Relaxed crystal structures

Hg3Cd8MoS12 (P1), relaxed in r2SCAN+rVV10:
{"group": "P1", "cell": {"a": 7.241, "b": 9.486, "c": 8.831, "alpha": 83.78, "beta": 85.54, "gamma": 82.51}, "sites": [["Mo", "1a", 0.497, 0.5857, 0.4162], ["Hg", "1a", -0.0004, 0.0959, 0.9057], ["Hg", "1a", 0.7562, 0.1423, 0.3327], ["Hg", "1a", 0.2526, 0.6597, 0.8222], ["Cd", "1a", 0.754, 0.4994, 0.0213], ["Cd", "1a", 0.2482, 0.0093, 0.5096], ["Cd", "1a", 0.0259, 0.7515, 0.2448], ["Cd", "1a", 0.489, 0.2603, 0.7468], ["Cd", "1a", 0.2633, 0.3313, 0.1779], ["Cd", "1a", 0.747, 0.8272, 0.6678], ["Cd", "1a", 0.4998, 0.9151, 0.0818], ["Cd", "1a", -0.0323, 0.4242, 0.5755], ["S", "1a", 0.2942, 0.4808, 0.6214], ["S", "1a", 0.8215, 0.9704, 0.1347], ["S", "1a", 0.0586, 0.8943, 0.7296], ["S", "1a", 0.5747, 0.3907, 0.2551], ["S", "1a", 0.0758, 0.5578, 0.065], ["S", "1a", 0.5636, 0.062, 0.5737], ["S", "1a", 0.3271, 0.8176, 0.3272], ["S", "1a", 0.7985, 0.3253, 0.8164], ["S", "1a", 0.3162, 0.1494, 0.9823], ["S", "1a", 0.8014, 0.6576, 0.4575], ["S", "1a", 0.0593, 0.2315, 0.3983], ["S", "1a", 0.564, 0.7222, 0.9]]}

MgHg2Cd8TcS12 (P1), relaxed in r2SCAN+rVV10:
{"group": "P1", "cell": {"a": 7.141, "b": 9.225, "c": 9.225, "alpha": 84.22, "beta": 82.59, "gamma": 82.58}, "sites": [["Tc", "1a", 0.5008, 0.5845, 0.4156], ["Mg", "1a", 0.0002, 0.084, 0.9165], ["Hg", "1a", 0.7516, 0.1643, 0.3298], ["Hg", "1a", 0.2466, 0.6681, 0.8342], ["Cd", "1a", 0.7498, 0.4967, -0.0002], ["Cd", "1a", 0.2488, -0.0007, 0.5015], ["Cd", "1a", -0.0006, 0.7513, 0.2507], ["Cd", "1a", 0.5, 0.2506, 0.7509], ["Cd", "1a", 0.2511, 0.3305, 0.1652], ["Cd", "1a", 0.7515, 0.8338, 0.6674], ["Cd", "1a", 0.4987, 0.9178, 0.0826], ["Cd", "1a", -0.0013, 0.4169, 0.5858], ["S", "1a", 0.3162, 0.4811, 0.6415], ["S", "1a", 0.8176, 0.9796, 0.1361], ["S", "1a", 0.0591, 0.9036, 0.7341], ["S", "1a", 0.559, 0.3996, 0.232], ["S", "1a", 0.0602, 0.5607, 0.0658], ["S", "1a", 0.5619, 0.0624, 0.563], ["S", "1a", 0.3149, 0.8109, 0.3142], ["S", "1a", 0.8168, 0.3052, 0.8158], ["S", "1a", 0.3034, 0.1438, 0.9765], ["S", "1a", 0.809, 0.6458, 0.4796], ["S", "1a", 0.0643, 0.2301, 0.3969], ["S", "1a", 0.565, 0.7279, 0.8967]]}

MgHg2Cd8RhS12 (P1), relaxed in r2SCAN+rVV10:
{"group": "P1", "cell": {"a": 7.109, "b": 9.185, "c": 9.186, "alpha": 84.23, "beta": 82.6, "gamma": 82.6}, "sites": [["Rh", "1a", 0.4992, 0.5838, 0.4164], ["Mg", "1a", 0.0013, 0.0838, 0.9168], ["Hg", "1a", 0.7474, 0.1701, 0.3279], ["Hg", "1a", 0.2484, 0.6647, 0.829], ["Cd", "1a", 0.7489, 0.4983, 0.0017], ["Cd", "1a", 0.2504, 0.9952, 0.5013], ["Cd", "1a", -0.0007, 0.7498, 0.2525], ["Cd", "1a", 0.5004, 0.2523, 0.7491], ["Cd", "1a", 0.2523, 0.3321, 0.1674], ["Cd", "1a", 0.7504, 0.8315, 0.6645], ["Cd", "1a", 0.498, 0.9157, 0.0854], ["Cd", "1a", -0.0026, 0.4176, 0.5832], ["S", "1a", 0.3203, 0.4832, 0.6319], ["S", "1a", 0.8183, 0.9802, 0.1379], ["S", "1a", 0.0571, 0.9024, 0.7341], ["S", "1a", 0.5568, 0.4081, 0.2378], ["S", "1a", 0.0623, 0.5615, 0.0639], ["S", "1a", 0.5622, 0.0625, 0.5623], ["S", "1a", 0.3196, 0.8014, 0.318], ["S", "1a", 0.8178, 0.3065, 0.8166], ["S", "1a", 0.3058, 0.1447, 0.9775], ["S", "1a", 0.7972, 0.6424, 0.4762], ["S", "1a", 0.0654, 0.2271, 0.397], ["S", "1a", 0.564, 0.7286, 0.896]]}

MgHg2Cd8TcS12 (P1), relaxed in HSEsol:
{"group": "P1", "cell": {"a": 7.101, "b": 9.175, "c": 9.175, "alpha": 84.25, "beta": 82.46, "gamma": 82.46}, "sites": [["Tc", "1a", 0.5005, 0.5845, 0.4171], ["Mg", "1a", 0.0002, 0.0837, 0.9172], ["Hg", "1a", 0.7508, 0.1653, 0.3302], ["Hg", "1a", 0.2475, 0.6684, 0.8336], ["Cd", "1a", 0.7498, 0.4972, 0.0001], ["Cd", "1a", 0.2493, -0.0009, 0.5016], ["Cd", "1a", -0.0006, 0.7509, 0.2507], ["Cd", "1a", 0.5, 0.2501, 0.7514], ["Cd", "1a", 0.2502, 0.3314, 0.1659], ["Cd", "1a", 0.7509, 0.8338, 0.6674], ["Cd", "1a", 0.4987, 0.9175, 0.0831], ["Cd", "1a", -0.0012, 0.4163, 0.5857], ["S", "1a", 0.3152, 0.4802, 0.6431], ["S", "1a", 0.8164, 0.9796, 0.1383], ["S", "1a", 0.0592, 0.9023, 0.7339], ["S", "1a", 0.5593, 0.3989, 0.2318], ["S", "1a", 0.0608, 0.5615, 0.0645], ["S", "1a", 0.5621, 0.0626, 0.5627], ["S", "1a", 0.3143, 0.8109, 0.314], ["S", "1a", 0.816, 0.306, 0.8156], ["S", "1a", 0.3046, 0.144, 0.9775], ["S", "1a", 0.8102, 0.6455, 0.4798], ["S", "1a", 0.0633, 0.2294, 0.3968], ["S", "1a", 0.5642, 0.728, 0.8966]]}

LiHg2Cd8MoS12 (P1), relaxed in r2SCAN+rVV10:
{"group": "P1", "cell": {"a": 7.215, "b": 8.963, "c": 9.224, "alpha": 84.65, "beta": 81.51, "gamma": 84.37}, "sites": [["Mo", "1a", 0.5035, 0.6001, 0.4159], ["Li", "1a", 0.7506, 0.1802, 0.3404], ["Hg", "1a", -0.0053, 0.0767, 0.9353], ["Hg", "1a", 0.2482, 0.6784, 0.8379], ["Cd", "1a", 0.7462, 0.4999, 0.0058], ["Cd", "1a", 0.2568, 0.006, 0.4978], ["Cd", "1a", -0.0259, 0.7568, 0.2485], ["Cd", "1a", 0.5143, 0.2457, 0.7422], ["Cd", "1a", 0.2559, 0.3392, 0.1768], ["Cd", "1a", 0.7459, 0.8382, 0.6631], ["Cd", "1a", 0.4953, 0.9237, 0.0864], ["Cd", "1a", 0.0202, 0.4034, 0.5826], ["S", "1a", 0.3354, 0.4863, 0.6302], ["S", "1a", 0.7922, 0.9916, 0.1657], ["S", "1a", 0.0582, 0.8977, 0.7269], ["S", "1a", 0.5618, 0.4099, 0.2515], ["S", "1a", 0.0607, 0.5602, 0.0651], ["S", "1a", 0.5709, 0.0621, 0.5501], ["S", "1a", 0.2962, 0.7961, 0.3151], ["S", "1a", 0.8187, 0.3122, 0.8157], ["S", "1a", 0.3158, 0.1533, 0.9786], ["S", "1a", 0.8062, 0.6259, 0.4858], ["S", "1a", 0.0567, 0.2197, 0.3925], ["S", "1a", 0.5655, 0.7297, 0.8993]]}

MgHg2Cd8RuS12 (P1), relaxed in r2SCAN+rVV10:
{"group": "P1", "cell": {"a": 7.134, "b": 9.19, "c": 9.191, "alpha": 84.19, "beta": 82.8, "gamma": 82.79}, "sites": [["Ru", "1a", 0.5003, 0.5853, 0.4166], ["Mg", "1a", 0.0009, 0.0838, 0.9168], ["Hg", "1a", 0.7484, 0.1682, 0.3279], ["Hg", "1a", 0.2481, 0.6647, 0.8312], ["Cd", "1a", 0.7501, 0.4979, 0.0007], ["Cd", "1a", 0.2502, 0.997, 0.5019], ["Cd", "1a", -0.0007, 0.7512, 0.2513], ["Cd", "1a", 0.5, 0.2518, 0.7498], ["Cd", "1a", 0.2533, 0.332, 0.1679], ["Cd", "1a", 0.751, 0.8323, 0.6656], ["Cd", "1a", 0.4978, 0.9164, 0.0841], ["Cd", "1a", 0.9981, 0.4164, 0.5846], ["S", "1a", 0.3184, 0.4833, 0.6344], ["S", "1a", 0.8172, 0.98, 0.1367], ["S", "1a", 0.0583, 0.9023, 0.7343], ["S", "1a", 0.5602, 0.4065, 0.2365], ["S", "1a", 0.0624, 0.5609, 0.0652], ["S", "1a", 0.5627, 0.0625, 0.5628], ["S", "1a", 0.3171, 0.805, 0.3175], ["S", "1a", 0.817, 0.3058, 0.8165], ["S", "1a", 0.3048, 0.1451, 0.9776], ["S", "1a", 0.8031, 0.6428, 0.4767], ["S", "1a", 0.0653, 0.2279, 0.3969], ["S", "1a", 0.5647, 0.7283, 0.8961]]}

MgHg2Cd8ReS12 (P1), relaxed in r2SCAN+rVV10:
{"group": "P1", "cell": {"a": 7.177, "b": 9.149, "c": 9.164, "alpha": 84.12, "beta": 82.82, "gamma": 83.02}, "sites": [["Re", "1a", 0.5048, 0.5895, 0.4156], ["Mg", "1a", 0.0006, 0.0841, 0.9173], ["Hg", "1a", 0.7456, 0.1753, 0.323], ["Hg", "1a", 0.2466, 0.6599, 0.8268], ["Cd", "1a", 0.7507, 0.5017, 0.0009], ["Cd", "1a", 0.2497, -0.004, 0.5041], ["Cd", "1a", -0.0026, 0.7514, 0.2501], ["Cd", "1a", 0.5007, 0.2517, 0.7471], ["Cd", "1a", 0.2536, 0.3326, 0.1704], ["Cd", "1a", 0.7496, 0.8348, 0.6671], ["Cd", "1a", 0.4954, 0.916, 0.0831], ["Cd", "1a", 0.9994, 0.4148, 0.5849], ["S", "1a", 0.3307, 0.4885, 0.6147], ["S", "1a", 0.8146, 0.9797, 0.1367], ["S", "1a", 0.056, 0.9018, 0.7347], ["S", "1a", 0.553, 0.4225, 0.2454], ["S", "1a", 0.063, 0.56, 0.0647], ["S", "1a", 0.5619, 0.0624, 0.5598], ["S", "1a", 0.3225, 0.792, 0.3229], ["S", "1a", 0.8153, 0.3073, 0.8182], ["S", "1a", 0.3047, 0.1469, 0.9776], ["S", "1a", 0.79, 0.6398, 0.4755], ["S", "1a", 0.0652, 0.2255, 0.3972], ["S", "1a", 0.5607, 0.7279, 0.8949]]}

LiHg2Cd8RuS12 (P1), relaxed in r2SCAN+rVV10:
{"group": "P1", "cell": {"a": 7.179, "b": 8.975, "c": 9.157, "alpha": 84.25, "beta": 81.83, "gamma": 83.79}, "sites": [["Ru", "1a", 0.5044, 0.5953, 0.4158], ["Li", "1a", 0.0055, 0.0868, 0.9204], ["Hg", "1a", 0.7542, 0.1642, 0.3315], ["Hg", "1a", 0.2427, 0.6875, 0.8269], ["Cd", "1a", 0.7528, 0.4964, 0.0015], ["Cd", "1a", 0.2465, 0.9928, 0.5017], ["Cd", "1a", 0.9822, 0.7527, 0.2468], ["Cd", "1a", 0.5111, 0.2542, 0.7525], ["Cd", "1a", 0.261, 0.3362, 0.1655], ["Cd", "1a", 0.7472, 0.8309, 0.6677], ["Cd", "1a", 0.4962, 0.924, 0.084], ["Cd", "1a", 1.0102, 0.4112, 0.5917], ["S", "1a", 0.3365, 0.4923, 0.6203], ["S", "1a", 0.8131, 0.9839, 0.1363], ["S", "1a", 0.0455, 0.9089, 0.7334], ["S", "1a", 0.5583, 0.418, 0.2536], ["S", "1a", 0.0652, 0.5605, 0.0602], ["S", "1a", 0.5559, 0.0598, 0.5642], ["S", "1a", 0.3075, 0.7882, 0.3182], ["S", "1a", 0.8235, 0.3032, 0.8203], ["S", "1a", 0.3062, 0.1488, 0.9774], ["S", "1a", 0.7958, 0.6294, 0.4801], ["S", "1a", 0.0696, 0.2275, 0.3956], ["S", "1a", 0.56, 0.7247, 0.901]]}
